Relaxed structures: P42/mnm GeO2(101) on Pnma SrCaSn(001)

2 cells of GeO2(101) on 1 of SrCaSn(001), with [10-1] along [010]; the film is strained by −2.2% and −4.3% in the plane and +2.5% along its normal. The learned potential PET-MAD placed the film on the substrate, for up to three pairs of terminations. DFT then relaxed up to 6 Å on each side of the interface, with the rest of the substrate held and the rest of the film rigid, and the same atoms of each slab alone.

The interface (10 Ca, 32 Ge, 64 O, 10 Sn and 10 Sr atoms), relaxed in r2SCAN+rVV10:
126
Lattice="5.1412 0 0 0 8.4172 0 0 0 56" pbc="T T F"
Sr 3.856 3.979 6.619
Sn 1.286 2.07 7.349
Ca 1.28 7.352 7.45
Ca 3.856 1.185 8.915
Sn 3.852 6.388 9.184
Sr 1.285 4.063 10.002
Sr 1.287 8.272 11.255
Sn 3.856 2.221 11.982
Ca 3.856 5.463 12.355
Ca 1.285 2.954 13.715
Sn 1.285 6.196 14.088
Sr 3.856 0.182 14.787
Sr 3.856 4.39 16.087
Sn 1.285 1.988 16.786
Ca 1.285 7.162 17.158
Ca 3.856 1.255 18.519
Sn 3.856 6.43 18.891
Sr 1.285 4.027 19.59
Sr 1.285 8.235 20.89
Sn 3.856 2.221 21.589
Ca 3.856 5.463 21.962
Ca 1.285 2.954 23.322
Sn 1.285 6.196 23.695
Sr 3.858 0.15 24.459
Sr 3.856 4.199 25.645
Sn 1.277 1.786 26.191
Ca 1.303 7.129 26.95
Sn 3.884 5.911 28.377
Ca 3.668 1.098 28.595
Sr 1.196 3.605 28.883
O 1.826 1.364 29.796
O 4.68 2.369 30.334
O 4.357 6.722 30.454
O 1.779 7.1 30.504
Ge 0.785 1.45 31.246
Ge 3.298 3.694 31.188
Ge 0.675 6.008 31.423
Ge 3.176 7.737 31.442
O 4.742 0.301 32.032
O 4.764 4.594 31.997
O 2.143 5.039 32.131
O 2.195 0.674 32.191
O 0.869 2.486 32.894
O 3.429 2.848 32.952
O 0.805 6.73 33.095
O 3.415 7.026 33.086
Ge 4.849 3.7 33.728
Ge 2.273 1.652 33.775
Ge 2.263 5.771 33.81
Ge 4.837 7.977 33.819
O 1.135 0.416 34.584
O 3.702 0.769 34.556
O 1.131 4.553 34.553
O 3.727 4.938 34.559
O 4.937 2.84 35.446
O 2.365 2.492 35.463
O 2.337 6.662 35.479
O 4.907 7.089 35.488
Ge 3.796 1.615 36.245
Ge 1.227 3.719 36.246
Ge 3.796 5.824 36.245
Ge 1.227 7.928 36.246
O 2.686 0.356 37.013
O 0.113 0.77 37.011
O 2.686 4.565 37.013
O 0.113 4.979 37.011
O 3.879 2.459 37.944
O 1.306 2.872 37.943
O 3.879 6.668 37.944
O 1.306 7.08 37.943
Ge 0.194 1.615 38.711
Ge 2.765 3.719 38.712
Ge 0.194 5.824 38.711
Ge 2.765 7.928 38.712
O 4.225 0.356 39.479
O 1.651 0.77 39.477
O 4.225 4.565 39.479
O 1.651 4.979 39.477
O 0.277 2.459 40.41
O 2.845 2.872 40.409
O 0.277 6.668 40.41
O 2.845 7.08 40.409
Ge 1.733 1.615 41.177
Ge 4.304 3.719 41.178
Ge 1.733 5.824 41.177
Ge 4.304 7.928 41.178
O 0.622 0.356 41.946
O 3.19 0.77 41.944
O 0.622 4.565 41.946
O 3.19 4.979 41.944
O 1.816 2.459 42.877
O 4.384 2.872 42.876
O 1.816 6.668 42.877
O 4.384 7.08 42.876
Ge 3.271 1.615 43.644
Ge 0.701 3.719 43.645
Ge 3.271 5.824 43.644
Ge 0.701 7.928 43.645
O 2.159 0.347 44.413
O 4.731 0.778 44.411
O 2.159 4.556 44.413
O 4.731 4.987 44.411
O 3.347 2.466 45.333
O 0.775 2.868 45.335
O 3.347 6.675 45.333
O 0.775 7.076 45.335
Ge 4.797 1.652 46.114
Ge 2.227 3.679 46.114
Ge 4.797 5.86 46.114
Ge 2.227 7.888 46.114
O 3.695 0.359 46.815
O 1.126 0.764 46.815
O 3.695 4.568 46.815
O 1.126 4.973 46.815
O 4.889 2.443 47.858
O 2.318 2.888 47.858
O 4.889 6.652 47.858
O 2.318 7.096 47.858
Ge 1.244 1.407 48.527
Ge 3.814 3.921 48.526
Ge 1.244 5.616 48.527
Ge 3.814 8.13 48.526
O 0.112 0.292 49.393
O 2.683 0.83 49.393
O 0.112 4.501 49.393
O 2.683 5.039 49.393

The strained slab of P42/mnm GeO2(101) alone (32 Ge and 64 O atoms), relaxed in r2SCAN+rVV10:
96
Lattice="5.1412 0 0 0 8.4172 0 0 0 32" pbc="T T F"
O 4.393 2.374 6.559
O 1.822 2.919 6.561
O 4.393 6.583 6.56
O 1.822 7.127 6.561
Ge 0.696 1.796 7.416
Ge 3.268 3.497 7.415
Ge 0.696 6.005 7.417
Ge 3.267 7.706 7.416
O 4.768 0.319 8.082
O 2.198 0.766 8.081
O 4.769 4.527 8.082
O 2.197 4.973 8.08
O 0.814 2.444 9.126
O 3.384 2.849 9.125
O 0.814 6.652 9.127
O 3.384 7.057 9.126
Ge 2.283 1.558 9.83
Ge 4.853 3.734 9.831
Ge 2.283 5.765 9.83
Ge 4.853 7.944 9.831
O 1.167 0.341 10.609
O 3.736 0.743 10.608
O 1.165 4.55 10.609
O 3.737 4.952 10.608
O 2.353 2.435 11.531
O 4.923 2.858 11.531
O 2.353 6.644 11.531
O 4.923 7.065 11.53
Ge 3.809 1.594 12.3
Ge 1.239 3.698 12.301
Ge 3.809 5.803 12.3
Ge 1.239 7.907 12.301
O 2.698 0.335 13.069
O 0.125 0.75 13.067
O 2.698 4.544 13.069
O 0.125 4.958 13.067
O 3.892 2.438 14
O 1.319 2.851 13.999
O 3.892 6.647 14
O 1.319 7.059 13.999
Ge 0.207 1.594 14.767
Ge 2.778 3.698 14.768
Ge 0.207 5.803 14.767
Ge 2.778 7.907 14.768
O 4.237 0.335 15.535
O 1.664 0.75 15.533
O 4.237 4.544 15.535
O 1.664 4.958 15.533
O 0.289 2.438 16.466
O 2.857 2.851 16.465
O 0.289 6.647 16.466
O 2.857 7.059 16.465
Ge 1.745 1.594 17.233
Ge 4.316 3.698 17.234
Ge 1.745 5.803 17.233
Ge 4.316 7.907 17.234
O 0.635 0.335 18.001
O 3.203 0.75 17.999
O 0.635 4.544 18.001
O 3.203 4.958 17.999
O 1.828 2.438 18.932
O 4.396 2.851 18.931
O 1.828 6.647 18.932
O 4.396 7.059 18.931
Ge 3.284 1.594 19.699
Ge 0.714 3.698 19.7
Ge 3.284 5.803 19.699
Ge 0.714 7.907 19.7
O 2.172 0.326 20.468
O 4.743 0.757 20.467
O 2.172 4.535 20.468
O 4.743 4.965 20.467
O 3.36 2.445 21.389
O 0.787 2.847 21.39
O 3.36 6.654 21.389
O 0.787 7.055 21.39
Ge 4.81 1.631 22.17
Ge 2.24 3.659 22.169
Ge 4.81 5.839 22.17
Ge 2.24 7.867 22.169
O 3.707 0.338 22.87
O 1.138 0.743 22.871
O 3.707 4.547 22.87
O 1.138 4.952 22.871
O 4.901 2.422 23.913
O 2.331 2.867 23.914
O 4.901 6.631 23.913
O 2.331 7.075 23.914
Ge 1.256 1.387 24.582
Ge 3.827 3.9 24.582
Ge 1.256 5.595 24.582
Ge 3.827 8.109 24.582
O 0.124 0.271 25.448
O 2.696 0.809 25.449
O 0.124 4.48 25.448
O 2.696 5.018 25.449
